Relaxed structures from a DFT study of these cases:
- HfCl4 adsorbed on a full inhibitor layer of methanethiol (bound by MeSH → CH3S* + ½ H2; 6.3 per nm²) on bare Ru(0001)
- the reaction [CH3S]* + HfCl4 → Cl* + [CH3S]HfCl3 at a full inhibitor layer of methanethiol (bound by MeSH → CH3S* + ½ H2; 6.3 per nm²) on bare Ru(0001)
- the reaction HfCl4 → HfCl3* + Cl* at a full inhibitor layer of methanethiol (bound by MeSH → CH3S* + ½ H2; 6.3 per nm²) on bare Ru(0001)
- HfCl4 adsorbed on a full inhibitor layer of methanethiol (bound by MeSH → CH3S* + ½ H2; 6.3 per nm²), less one molecule per cell, on bare Ru(0001)
- the reaction HfCl4 → HfCl3* + Cl* at a full inhibitor layer of methanethiol (bound by MeSH → CH3S* + ½ H2; 6.3 per nm²), less one molecule per cell, on bare Ru(0001)

They can include metastable forms and reference structures, such as a clean host or a free molecule. Learned potentials proposed many of the starting structures, and made any amorphous part.

A slab (C9H27Ru100S9), relaxed in r2SCAN+rVV10 with the first 50 atoms held:
145
Lattice="13.485 0 0 -6.7425 11.6784 0 0 0 25" pbc="T T F"
Ru 0 1.557 6
Ru 2.697 1.557 6
Ru 5.394 1.557 6
Ru 8.091 1.557 6
Ru 10.788 1.557 6
Ru -1.349 3.893 6
Ru 1.348 3.893 6
Ru 4.045 3.893 6
Ru 6.742 3.893 6
Ru 9.439 3.893 6
Ru -2.697 6.229 6
Ru 0 6.229 6
Ru 2.697 6.229 6
Ru 5.394 6.229 6
Ru 8.091 6.229 6
Ru -4.046 8.564 6
Ru -1.349 8.564 6
Ru 1.348 8.564 6
Ru 4.045 8.564 6
Ru 6.742 8.564 6
Ru -5.394 10.9 6
Ru -2.697 10.9 6
Ru 0 10.9 6
Ru 2.697 10.9 6
Ru 5.394 10.9 6
Ru 1.348 0.779 8.126
Ru 4.045 0.779 8.126
Ru 6.742 0.779 8.126
Ru 9.439 0.779 8.126
Ru 12.136 0.779 8.126
Ru 0 3.114 8.126
Ru 2.697 3.114 8.126
Ru 5.394 3.114 8.126
Ru 8.091 3.114 8.126
Ru 10.788 3.114 8.126
Ru -1.349 5.45 8.126
Ru 1.348 5.45 8.126
Ru 4.045 5.45 8.126
Ru 6.742 5.45 8.126
Ru 9.439 5.45 8.126
Ru -2.697 7.786 8.126
Ru 0 7.786 8.126
Ru 2.697 7.786 8.126
Ru 5.394 7.786 8.126
Ru 8.091 7.786 8.126
Ru -4.046 10.121 8.126
Ru -1.349 10.121 8.126
Ru 1.348 10.121 8.126
Ru 4.045 10.121 8.126
Ru 6.742 10.121 8.126
Ru 10.795 1.546 10.237
Ru 5.385 1.559 10.239
Ru 8.085 1.574 10.242
Ru -1.335 3.889 10.232
Ru 4.046 3.878 10.239
Ru 9.44 3.895 10.226
Ru -2.696 6.218 10.234
Ru 2.696 6.227 10.229
Ru 5.402 6.226 10.239
Ru -4.046 8.57 10.232
Ru -1.34 8.555 10.239
Ru 4.048 8.561 10.24
Ru -5.409 10.914 10.249
Ru -2.707 10.9 10.248
Ru 0.006 10.898 10.248
Ru 2.694 10.898 10.233
Ru 5.397 10.897 10.244
Ru -0.002 1.562 10.252
Ru 2.692 1.56 10.255
Ru 1.346 3.899 10.252
Ru 6.741 3.889 10.263
Ru 0.005 6.227 10.262
Ru 8.081 6.238 10.255
Ru 1.331 8.577 10.253
Ru 6.747 8.565 10.263
Ru 1.359 0.785 12.294
Ru 4.028 0.803 12.349
Ru 6.714 0.793 12.3
Ru 9.432 0.781 12.295
Ru 12.185 0.808 12.337
Ru 2.698 3.081 12.28
Ru 8.1 3.103 12.322
Ru 10.797 3.118 12.272
Ru 5.385 3.156 12.347
Ru 1.347 5.424 12.322
Ru 6.717 5.426 12.349
Ru 9.438 5.445 12.301
Ru -1.324 5.48 12.326
Ru 4.035 5.462 12.278
Ru -2.707 7.797 12.279
Ru 2.686 7.786 12.289
Ru 5.415 7.825 12.332
Ru 8.091 7.771 12.325
Ru -4.068 10.149 12.309
Ru -1.325 10.14 12.31
Ru 1.33 10.104 12.335
Ru 4.026 10.138 12.296
Ru 0.015 3.079 12.357
Ru -0.031 7.761 12.359
Ru 6.709 10.092 12.354
S 9.552 3.902 14.014
S 2.766 6.287 14.015
S -3.965 8.633 14.016
S 2.709 10.959 14.024
S -1.286 11.658 14.063
S -0.656 1.928 14.32
S 5.739 4.413 14.302
S -0.997 6.705 14.307
S 5.744 9.064 14.312
H 1.43 0.547 14.581
H 7.3 2.706 15.146
C 0.745 1.129 15.216
H 0.52 4.974 15.185
H 7.263 7.338 15.202
C 6.707 3.509 15.581
C -0.022 5.822 15.597
C 6.739 8.203 15.604
H 1.315 1.915 15.713
H 4.413 6.451 15.726
C -3.377 8.737 15.747
H -2.292 8.823 15.705
C 10.098 3.86 15.761
H 11.187 3.86 15.75
C 3.327 6.387 15.752
H 0.055 10.706 15.789
C 3.217 11.079 15.774
C -0.744 11.448 15.799
H 4.14 11.659 15.792
H 0.308 0.444 15.946
H 7.441 8.915 16.033
H 7.348 4.222 16.099
H 0.66 6.53 16.065
H 3.392 10.072 16.149
H 6.36 0.726 16.172
H 9.726 2.942 16.214
H 2.884 7.273 16.205
H -3.833 9.611 16.213
H 5.966 3.112 16.277
H 9.704 4.737 16.274
H -0.751 5.484 16.336
H 3.014 5.482 16.272
H -3.661 7.824 16.269
H 2.428 11.581 16.334
H 6.026 7.896 16.372
H -1.588 11.1 16.392

A slab (C9H27Ru100S9), relaxed in r2SCAN+rVV10 with the first 50 atoms held:
145
Lattice="13.485 0 0 -6.7425 11.6784 0 0 0 25" pbc="T T F"
Ru 0 1.557 6
Ru 2.697 1.557 6
Ru 5.394 1.557 6
Ru 8.091 1.557 6
Ru 10.788 1.557 6
Ru -1.349 3.893 6
Ru 1.348 3.893 6
Ru 4.045 3.893 6
Ru 6.742 3.893 6
Ru 9.439 3.893 6
Ru -2.697 6.229 6
Ru 0 6.229 6
Ru 2.697 6.229 6
Ru 5.394 6.229 6
Ru 8.091 6.229 6
Ru -4.046 8.564 6
Ru -1.349 8.564 6
Ru 1.348 8.564 6
Ru 4.045 8.564 6
Ru 6.742 8.564 6
Ru -5.394 10.9 6
Ru -2.697 10.9 6
Ru 0 10.9 6
Ru 2.697 10.9 6
Ru 5.394 10.9 6
Ru 1.348 0.779 8.126
Ru 4.045 0.779 8.126
Ru 6.742 0.779 8.126
Ru 9.439 0.779 8.126
Ru 12.136 0.779 8.126
Ru 0 3.114 8.126
Ru 2.697 3.114 8.126
Ru 5.394 3.114 8.126
Ru 8.091 3.114 8.126
Ru 10.788 3.114 8.126
Ru -1.349 5.45 8.126
Ru 1.348 5.45 8.126
Ru 4.045 5.45 8.126
Ru 6.742 5.45 8.126
Ru 9.439 5.45 8.126
Ru -2.697 7.786 8.126
Ru 0 7.786 8.126
Ru 2.697 7.786 8.126
Ru 5.394 7.786 8.126
Ru 8.091 7.786 8.126
Ru -4.046 10.121 8.126
Ru -1.349 10.121 8.126
Ru 1.348 10.121 8.126
Ru 4.045 10.121 8.126
Ru 6.742 10.121 8.126
Ru 2.698 1.545 10.248
Ru 10.802 1.538 10.239
Ru 0.012 1.555 10.25
Ru 5.395 1.559 10.242
Ru -1.343 3.893 10.236
Ru 1.342 3.892 10.248
Ru 4.053 3.884 10.249
Ru 9.443 3.894 10.231
Ru 0.01 6.223 10.239
Ru 2.703 6.225 10.23
Ru 8.09 6.227 10.244
Ru -4.044 8.563 10.221
Ru 1.354 8.578 10.227
Ru 6.749 8.556 10.235
Ru -5.379 10.902 10.239
Ru -0.002 10.897 10.247
Ru 2.693 10.897 10.218
Ru 8.09 1.566 10.258
Ru 6.744 3.887 10.268
Ru -2.704 6.244 10.281
Ru 5.406 6.222 10.255
Ru -1.362 8.55 10.254
Ru 4.05 8.583 10.274
Ru -2.699 10.881 10.257
Ru 5.385 10.898 10.267
Ru 1.358 0.794 12.349
Ru 4.038 0.788 12.275
Ru 6.693 0.787 12.325
Ru 9.446 0.79 12.309
Ru 12.135 0.808 12.292
Ru 0.013 3.085 12.329
Ru 2.712 3.086 12.264
Ru 8.113 3.094 12.323
Ru 10.819 3.089 12.287
Ru -1.305 5.42 12.309
Ru 1.353 5.431 12.312
Ru 9.428 5.427 12.319
Ru 4.031 5.458 12.295
Ru 8.077 7.749 12.295
Ru -0.003 7.795 12.277
Ru 2.679 7.775 12.297
Ru 5.444 7.765 12.304
Ru 1.337 10.096 12.299
Ru 6.727 10.125 12.283
Ru -4.058 10.167 12.323
Ru -1.326 10.167 12.335
Ru 5.39 3.133 12.351
Ru 6.722 5.411 12.362
Ru -2.653 7.77 12.554
Ru 4.111 10.096 12.56
S 9.619 3.907 14.044
S 2.724 6.275 14.037
S -4.223 8.623 13.998
S 2.543 10.943 13.999
S -1.126 6.996 14.091
S 5.63 9.452 14.194
S 0.591 1.919 14.283
S 5.77 4.363 14.322
S -0.855 11.394 14.301
H 2.742 3.08 14.718
H 3.513 0.22 14.793
C 4.482 0.468 15.238
H 7.303 2.623 15.176
H 4.615 1.548 15.264
C 1.852 2.803 15.299
H 5.381 11.546 15.393
C 6.79 3.49 15.588
H -2.125 4.449 15.591
H 1.384 3.708 15.687
C 10.384 3.978 15.712
H -0.993 8.786 15.677
C 5.769 10.563 15.659
C 3.279 6.374 15.779
H 4.182 6.987 15.788
C -0.904 7.702 15.766
C -4.26 8.303 15.798
C 2.427 10.639 15.795
H -4.059 7.242 15.945
H 6.83 10.65 15.89
H 7.507 4.197 16.002
H 2.681 9.593 15.968
H 2.152 2.144 16.115
H 10.498 2.956 16.072
H 3.509 5.367 16.123
H 0.102 7.431 16.084
H 8.22 8.547 16.143
H 1.39 10.84 16.064
H 4.528 0.059 16.251
H -3.517 8.923 16.297
H 3.104 11.305 16.327
H 6.092 3.183 16.371
H 9.747 4.554 16.384
H 2.489 6.826 16.379
H -1.644 7.287 16.45
H 5.224 10.128 16.496

A slab (C9H27Ru100S9), relaxed in r2SCAN+rVV10 with the first 50 atoms held:
145
Lattice="13.485 0 0 -6.7425 11.6784 0 0 0 25" pbc="T T F"
Ru 0 1.557 6
Ru 2.697 1.557 6
Ru 5.394 1.557 6
Ru 8.091 1.557 6
Ru 10.788 1.557 6
Ru -1.349 3.893 6
Ru 1.348 3.893 6
Ru 4.045 3.893 6
Ru 6.742 3.893 6
Ru 9.439 3.893 6
Ru -2.697 6.229 6
Ru 0 6.229 6
Ru 2.697 6.229 6
Ru 5.394 6.229 6
Ru 8.091 6.229 6
Ru -4.046 8.564 6
Ru -1.349 8.564 6
Ru 1.348 8.564 6
Ru 4.045 8.564 6
Ru 6.742 8.564 6
Ru -5.394 10.9 6
Ru -2.697 10.9 6
Ru 0 10.9 6
Ru 2.697 10.9 6
Ru 5.394 10.9 6
Ru 1.348 0.779 8.126
Ru 4.045 0.779 8.126
Ru 6.742 0.779 8.126
Ru 9.439 0.779 8.126
Ru 12.136 0.779 8.126
Ru 0 3.114 8.126
Ru 2.697 3.114 8.126
Ru 5.394 3.114 8.126
Ru 8.091 3.114 8.126
Ru 10.788 3.114 8.126
Ru -1.349 5.45 8.126
Ru 1.348 5.45 8.126
Ru 4.045 5.45 8.126
Ru 6.742 5.45 8.126
Ru 9.439 5.45 8.126
Ru -2.697 7.786 8.126
Ru 0 7.786 8.126
Ru 2.697 7.786 8.126
Ru 5.394 7.786 8.126
Ru 8.091 7.786 8.126
Ru -4.046 10.121 8.126
Ru -1.349 10.121 8.126
Ru 1.348 10.121 8.126
Ru 4.045 10.121 8.126
Ru 6.742 10.121 8.126
Ru 5.396 1.549 10.229
Ru 0.014 1.554 10.241
Ru 2.692 1.563 10.231
Ru 8.105 1.568 10.247
Ru 6.752 3.885 10.244
Ru 9.449 3.885 10.214
Ru -2.688 6.216 10.235
Ru 2.711 6.232 10.223
Ru 8.085 6.238 10.239
Ru -4.039 8.562 10.223
Ru -1.334 8.555 10.249
Ru 1.35 8.571 10.243
Ru 6.755 8.559 10.25
Ru -5.392 10.914 10.248
Ru -2.703 10.898 10.247
Ru 0.009 10.895 10.239
Ru 2.706 10.899 10.221
Ru 10.798 1.564 10.269
Ru -1.36 3.877 10.262
Ru 1.375 3.906 10.252
Ru 4.055 3.897 10.26
Ru 0.01 6.22 10.26
Ru 5.377 6.21 10.267
Ru 4.06 8.574 10.271
Ru 5.376 10.88 10.261
Ru 1.401 0.777 12.286
Ru 4.052 0.766 12.325
Ru 6.727 0.8 12.305
Ru 9.42 0.783 12.307
Ru 12.209 0.77 12.31
Ru 0.063 3.105 12.323
Ru 2.685 3.06 12.286
Ru 5.421 3.121 12.304
Ru 8.075 3.095 12.312
Ru 1.362 5.42 12.316
Ru -1.316 5.5 12.327
Ru 6.75 5.479 12.269
Ru 9.435 5.457 12.272
Ru -2.71 7.793 12.291
Ru 2.684 7.789 12.293
Ru 5.46 7.801 12.333
Ru 8.082 7.752 12.32
Ru -1.324 10.123 12.307
Ru 1.339 10.091 12.301
Ru 6.748 10.146 12.27
Ru -4.064 10.157 12.317
Ru -0.02 7.749 12.355
Ru 10.825 3.109 12.559
Ru 4.109 5.393 12.562
Ru 4.105 10.094 12.565
S -1.158 2.219 14.05
S 9.304 4.04 14.017
S 2.641 6.365 14.024
S -4.038 8.61 14.006
S 2.536 10.973 14.005
S 5.389 0.031 14.063
S 4.776 3.978 14.334
S -1.047 6.73 14.317
S 5.037 8.884 14.336
H 7.095 10.311 14.597
H 6.683 5.465 14.822
H 0.509 5.01 15.178
C 6.377 9.774 15.231
C 6.122 4.692 15.362
H 6.789 3.872 15.626
C -0.123 5.786 15.605
C 4.973 0.471 15.788
H 4.898 1.558 15.834
C 9.611 4.417 15.783
H 10.562 4.944 15.83
C 3.109 6.426 15.796
H 4.135 6.785 15.842
C -3.564 8.637 15.772
H -2.532 8.985 15.815
H 6.914 9.025 15.816
C 2.585 10.726 15.815
C 12.122 2.097 15.857
H 5.889 10.495 15.89
H 4.01 0.019 16.023
H 2.585 9.654 16.002
H 11.154 1.637 16.056
H 8.804 5.067 16.118
H -0.553 1.472 16.23
H 3.009 5.424 16.211
H 0.461 6.485 16.2
H -3.629 7.622 16.162
H 1.693 11.197 16.228
H 3.488 11.181 16.221
H -1.306 3.091 16.297
H 5.679 5.123 16.262
H -0.883 5.34 16.251
H 2.445 7.127 16.298
H -4.233 9.309 16.307
H 9.628 3.498 16.368
H 5.751 0.097 16.453

A slab (C9Cl4H27HfRu100S9), relaxed in r2SCAN+rVV10 with the first 50 atoms held:
150
Lattice="13.485 0 0 -6.7425 11.6784 0 0 0 25" pbc="T T F"
Ru 0 1.557 6
Ru 2.697 1.557 6
Ru 5.394 1.557 6
Ru 8.091 1.557 6
Ru 10.788 1.557 6
Ru -1.349 3.893 6
Ru 1.348 3.893 6
Ru 4.045 3.893 6
Ru 6.742 3.893 6
Ru 9.439 3.893 6
Ru -2.697 6.229 6
Ru 0 6.229 6
Ru 2.697 6.229 6
Ru 5.394 6.229 6
Ru 8.091 6.229 6
Ru -4.046 8.564 6
Ru -1.349 8.564 6
Ru 1.348 8.564 6
Ru 4.045 8.564 6
Ru 6.742 8.564 6
Ru -5.394 10.9 6
Ru -2.697 10.9 6
Ru 0 10.9 6
Ru 2.697 10.9 6
Ru 5.394 10.9 6
Ru 1.348 0.779 8.126
Ru 4.045 0.779 8.126
Ru 6.742 0.779 8.126
Ru 9.439 0.779 8.126
Ru 12.136 0.779 8.126
Ru 0 3.114 8.126
Ru 2.697 3.114 8.126
Ru 5.394 3.114 8.126
Ru 8.091 3.114 8.126
Ru 10.788 3.114 8.126
Ru -1.349 5.45 8.126
Ru 1.348 5.45 8.126
Ru 4.045 5.45 8.126
Ru 6.742 5.45 8.126
Ru 9.439 5.45 8.126
Ru -2.697 7.786 8.126
Ru 0 7.786 8.126
Ru 2.697 7.786 8.126
Ru 5.394 7.786 8.126
Ru 8.091 7.786 8.126
Ru -4.046 10.121 8.126
Ru -1.349 10.121 8.126
Ru 1.348 10.121 8.126
Ru 4.045 10.121 8.126
Ru 6.742 10.121 8.126
Ru 5.395 1.549 10.243
Ru 0.019 1.554 10.229
Ru 8.083 1.571 10.24
Ru -1.359 3.882 10.25
Ru 6.749 3.884 10.233
Ru 9.445 3.883 10.218
Ru -2.691 6.209 10.238
Ru 2.709 6.232 10.221
Ru 5.378 6.205 10.247
Ru 8.088 6.236 10.233
Ru -4.051 8.556 10.216
Ru -1.34 8.556 10.233
Ru 1.341 8.58 10.24
Ru 4.051 8.577 10.244
Ru -5.401 10.907 10.224
Ru -2.697 10.902 10.2
Ru 2.706 10.9 10.226
Ru 2.717 1.569 10.252
Ru 10.785 1.569 10.258
Ru 1.371 3.903 10.257
Ru 4.042 3.895 10.286
Ru 0.007 6.224 10.253
Ru 6.751 8.582 10.256
Ru 0.002 10.899 10.25
Ru 5.393 10.866 10.296
Ru 6.749 5.477 12.249
Ru 1.387 0.747 12.285
Ru 4.043 0.779 12.292
Ru 9.405 0.789 12.287
Ru 12.155 0.812 12.283
Ru 0.01 3.112 12.284
Ru 8.074 3.092 12.304
Ru 1.346 5.439 12.304
Ru -1.308 5.499 12.327
Ru 9.426 5.46 12.281
Ru 8.094 7.748 12.313
Ru -2.707 7.79 12.27
Ru -0.029 7.757 12.339
Ru 2.67 7.798 12.278
Ru 5.432 7.761 12.289
Ru -4.031 10.127 12.261
Ru 1.343 10.099 12.302
Ru -1.334 10.154 12.296
Ru 6.712 0.76 12.361
Ru 2.664 3.065 12.369
Ru 5.451 3.126 12.351
Ru 10.816 3.112 12.548
Ru 4.105 5.441 12.519
Ru 6.775 10.165 12.503
Ru 4.041 10.121 12.568
S 9.3 4.002 14.019
S 2.631 6.392 14.012
S -4.035 8.564 13.987
S 2.574 11.064 14.038
S -1.164 2.276 14.057
S 5.441 9.125 14.057
S 5.136 4.349 14.292
S -1.052 6.777 14.298
S -1.012 11.314 14.28
Cl -5.77 11.451 14.459
Hf 4.554 1.793 14.865
Cl 2.346 2.986 14.852
H 6.244 6.338 15.043
H 7.351 4.948 15.092
H 0.553 5.181 15.303
C 6.344 5.285 15.309
H 0.353 9.59 15.29
C -0.099 5.978 15.655
C -0.266 10.394 15.682
H 10.758 0.033 15.829
C 9.695 3.986 15.805
C 3.155 6.524 15.764
H 4.198 6.828 15.772
C -3.808 8.512 15.793
C 5.713 9.323 15.846
C 2.986 11.361 15.795
C -0.92 2.331 15.861
H 10.679 4.434 15.922
H -2.752 8.311 15.975
H -0.054 1.697 16.051
H 9.671 2.953 16.148
H 6.612 8.756 16.088
H 5.877 10.377 16.061
H 9.04 0.447 16.158
Cl 6.541 2.202 16.244
H -0.706 3.355 16.155
H 3.029 5.551 16.24
H 0.474 6.747 16.171
H 2.533 7.279 16.241
H -4.419 7.703 16.194
H -4.103 9.483 16.192
H -1.112 10.006 16.25
H 8.94 4.563 16.335
H -0.846 5.588 16.35
H 0.287 11.097 16.3
H 11.68 1.954 16.37
H 6.095 5.093 16.353
H 4.85 8.931 16.381
H 2.866 10.438 16.362
Cl 3.552 0.527 16.675

A slab (C9Cl4H27HfRu100S9), relaxed in r2SCAN+rVV10 with the first 50 atoms held:
150
Lattice="13.485 0 0 -6.7425 11.6784 0 0 0 25" pbc="T T F"
Ru 0 1.557 6
Ru 2.697 1.557 6
Ru 5.394 1.557 6
Ru 8.091 1.557 6
Ru 10.788 1.557 6
Ru -1.349 3.893 6
Ru 1.348 3.893 6
Ru 4.045 3.893 6
Ru 6.742 3.893 6
Ru 9.439 3.893 6
Ru -2.697 6.229 6
Ru 0 6.229 6
Ru 2.697 6.229 6
Ru 5.394 6.229 6
Ru 8.091 6.229 6
Ru -4.046 8.564 6
Ru -1.349 8.564 6
Ru 1.348 8.564 6
Ru 4.045 8.564 6
Ru 6.742 8.564 6
Ru -5.394 10.9 6
Ru -2.697 10.9 6
Ru 0 10.9 6
Ru 2.697 10.9 6
Ru 5.394 10.9 6
Ru 1.348 0.779 8.126
Ru 4.045 0.779 8.126
Ru 6.742 0.779 8.126
Ru 9.439 0.779 8.126
Ru 12.136 0.779 8.126
Ru 0 3.114 8.126
Ru 2.697 3.114 8.126
Ru 5.394 3.114 8.126
Ru 8.091 3.114 8.126
Ru 10.788 3.114 8.126
Ru -1.349 5.45 8.126
Ru 1.348 5.45 8.126
Ru 4.045 5.45 8.126
Ru 6.742 5.45 8.126
Ru 9.439 5.45 8.126
Ru -2.697 7.786 8.126
Ru 0 7.786 8.126
Ru 2.697 7.786 8.126
Ru 5.394 7.786 8.126
Ru 8.091 7.786 8.126
Ru -4.046 10.121 8.126
Ru -1.349 10.121 8.126
Ru 1.348 10.121 8.126
Ru 4.045 10.121 8.126
Ru 6.742 10.121 8.126
Ru 5.398 1.549 10.242
Ru 0.019 1.559 10.228
Ru 8.085 1.57 10.24
Ru -1.359 3.883 10.249
Ru 6.746 3.887 10.232
Ru 9.442 3.885 10.216
Ru -2.693 6.211 10.24
Ru 0.004 6.225 10.248
Ru 2.708 6.233 10.221
Ru 8.088 6.237 10.24
Ru -4.043 8.551 10.214
Ru -1.338 8.554 10.233
Ru 1.351 8.582 10.245
Ru -5.394 10.906 10.238
Ru -2.692 10.904 10.202
Ru 2.71 10.9 10.226
Ru 2.72 1.568 10.254
Ru 10.79 1.572 10.259
Ru 1.37 3.899 10.253
Ru 4.044 3.897 10.29
Ru 5.379 6.217 10.264
Ru 4.063 8.574 10.264
Ru 6.746 8.57 10.262
Ru 0.007 10.9 10.252
Ru 5.375 10.879 10.271
Ru 1.388 0.733 12.293
Ru 4.047 0.777 12.292
Ru 9.42 0.785 12.288
Ru 12.158 0.798 12.279
Ru 0.007 3.115 12.283
Ru 5.453 3.124 12.349
Ru 8.071 3.092 12.299
Ru 1.334 5.431 12.294
Ru -1.315 5.503 12.323
Ru 6.75 5.486 12.26
Ru 9.427 5.462 12.287
Ru -2.711 7.791 12.278
Ru -0.026 7.758 12.336
Ru 2.67 7.791 12.287
Ru 5.437 7.8 12.329
Ru 8.079 7.76 12.313
Ru -4.019 10.136 12.259
Ru -1.322 10.15 12.298
Ru 1.358 10.101 12.311
Ru 6.778 10.173 12.304
Ru 6.722 0.756 12.365
Ru 2.666 3.067 12.369
Ru 10.812 3.12 12.547
Ru 4.1 5.425 12.525
Ru 4.122 10.093 12.579
S 9.282 3.977 14.014
S 2.577 6.322 14.001
S -4.048 8.584 13.988
S 2.635 11.053 14.024
S -1.176 2.28 14.05
S 5.133 4.329 14.297
S -1.079 6.793 14.282
S -0.983 11.301 14.28
S 4.786 8.668 14.368
Cl -5.925 11.378 14.395
Cl 2.318 2.942 14.839
H 7.338 5.316 14.807
Hf 4.525 1.754 14.862
H 0.446 5.121 15.271
C 6.353 5.291 15.274
H 5.964 6.306 15.32
H 7.035 8.924 15.291
H 0.416 9.595 15.273
C -0.216 5.902 15.639
C 6.023 9.07 15.655
C -0.226 10.378 15.672
C 9.557 3.87 15.814
C 2.948 6.323 15.797
C -3.79 8.504 15.79
C 3.072 11.212 15.792
H 4.109 11.542 15.833
C -0.98 2.287 15.859
H 4.011 6.497 15.926
H -2.755 8.192 15.943
H 10.511 4.346 16.035
H 5.902 10.096 15.995
H -0.115 1.654 16.056
H 9.553 2.818 16.091
H 9.143 0.269 16.235
H -0.786 3.304 16.191
H 2.653 5.357 16.203
H 0.326 6.628 16.242
H 2.386 7.14 16.244
H -4.476 7.766 16.205
H -3.974 9.499 16.195
H -1.067 9.959 16.225
H 11.61 1.885 16.328
Cl 6.473 2.152 16.292
H 8.739 4.381 16.317
H 6.404 4.821 16.256
H -1.011 5.474 16.253
H 2.96 10.24 16.272
H 0.307 11.085 16.305
H 5.805 8.388 16.481
Cl 3.484 0.448 16.613

A slab (C9H27Ru100S9), relaxed in r2SCAN+rVV10 with the first 50 atoms held:
145
Lattice="13.485 0 0 -6.7425 11.6784 0 0 0 25" pbc="T T F"
Ru 0 1.557 6
Ru 2.697 1.557 6
Ru 5.394 1.557 6
Ru 8.091 1.557 6
Ru 10.788 1.557 6
Ru -1.349 3.893 6
Ru 1.348 3.893 6
Ru 4.045 3.893 6
Ru 6.742 3.893 6
Ru 9.439 3.893 6
Ru -2.697 6.229 6
Ru 0 6.229 6
Ru 2.697 6.229 6
Ru 5.394 6.229 6
Ru 8.091 6.229 6
Ru -4.046 8.564 6
Ru -1.349 8.564 6
Ru 1.348 8.564 6
Ru 4.045 8.564 6
Ru 6.742 8.564 6
Ru -5.394 10.9 6
Ru -2.697 10.9 6
Ru 0 10.9 6
Ru 2.697 10.9 6
Ru 5.394 10.9 6
Ru 1.348 0.779 8.126
Ru 4.045 0.779 8.126
Ru 6.742 0.779 8.126
Ru 9.439 0.779 8.126
Ru 12.136 0.779 8.126
Ru 0 3.114 8.126
Ru 2.697 3.114 8.126
Ru 5.394 3.114 8.126
Ru 8.091 3.114 8.126
Ru 10.788 3.114 8.126
Ru -1.349 5.45 8.126
Ru 1.348 5.45 8.126
Ru 4.045 5.45 8.126
Ru 6.742 5.45 8.126
Ru 9.439 5.45 8.126
Ru -2.697 7.786 8.126
Ru 0 7.786 8.126
Ru 2.697 7.786 8.126
Ru 5.394 7.786 8.126
Ru 8.091 7.786 8.126
Ru -4.046 10.121 8.126
Ru -1.349 10.121 8.126
Ru 1.348 10.121 8.126
Ru 4.045 10.121 8.126
Ru 6.742 10.121 8.126
Ru 5.397 1.549 10.228
Ru 0.014 1.555 10.241
Ru 2.692 1.563 10.232
Ru 8.105 1.568 10.245
Ru 6.752 3.885 10.243
Ru 9.449 3.885 10.215
Ru -2.688 6.216 10.236
Ru 2.711 6.233 10.223
Ru 8.086 6.238 10.239
Ru -4.04 8.562 10.222
Ru -1.334 8.557 10.249
Ru 1.35 8.571 10.244
Ru 6.755 8.559 10.249
Ru -5.392 10.913 10.248
Ru -2.703 10.897 10.248
Ru 0.009 10.895 10.24
Ru 2.706 10.899 10.221
Ru 10.798 1.564 10.268
Ru -1.359 3.878 10.26
Ru 1.375 3.906 10.251
Ru 4.055 3.898 10.259
Ru 0.01 6.221 10.261
Ru 5.377 6.21 10.266
Ru 4.06 8.574 10.272
Ru 5.376 10.88 10.261
Ru 1.4 0.778 12.285
Ru 4.051 0.767 12.324
Ru 6.727 0.8 12.306
Ru 9.419 0.783 12.306
Ru 12.211 0.77 12.31
Ru 0.061 3.104 12.324
Ru 2.685 3.062 12.285
Ru 5.42 3.121 12.302
Ru 8.075 3.094 12.311
Ru 1.362 5.421 12.316
Ru -1.314 5.499 12.328
Ru 6.749 5.479 12.269
Ru 9.435 5.46 12.275
Ru -2.709 7.794 12.289
Ru 2.685 7.787 12.294
Ru 5.46 7.801 12.333
Ru 8.082 7.752 12.321
Ru -1.324 10.124 12.309
Ru 1.34 10.091 12.301
Ru 6.748 10.145 12.27
Ru -4.064 10.158 12.317
Ru -0.02 7.749 12.356
Ru 10.822 3.108 12.561
Ru 4.109 5.393 12.564
Ru 4.104 10.095 12.564
S -1.155 2.219 14.048
S 9.299 4.033 14.014
S 2.642 6.365 14.025
S -4.039 8.605 14.004
S 2.538 10.975 14.004
S 5.388 0.037 14.063
S 4.778 3.976 14.333
S -1.047 6.729 14.316
S 5.039 8.887 14.335
H 7.102 10.308 14.601
H 6.698 5.446 14.816
H 0.518 5.023 15.189
C 6.386 9.765 15.232
C 6.125 4.686 15.361
H 6.782 3.86 15.636
C -0.123 5.795 15.611
C 5.012 0.494 15.795
H 4.93 1.58 15.83
C 9.609 4.312 15.798
C 3.116 6.433 15.795
H 4.139 6.799 15.836
C -3.586 8.599 15.775
H -2.563 8.969 15.841
H 6.924 9.008 15.804
C 2.601 10.737 15.815
C 12.193 2.064 15.859
H 10.584 4.788 15.88
H 5.904 10.479 15.903
H 2.557 9.666 16.009
H 4.061 0.035 16.063
H 11.238 1.594 16.09
H -3.633 7.573 16.138
H -0.463 1.435 16.183
H 8.83 4.981 16.164
H 3.026 5.431 16.213
H 0.452 6.5 16.208
H 1.736 11.248 16.236
H 3.529 11.155 16.203
H -1.221 3.049 16.318
H 9.578 3.363 16.332
H 5.684 5.131 16.255
H -0.884 5.345 16.252
H 2.449 7.13 16.297
H -4.277 9.243 16.318
H 5.813 0.134 16.441
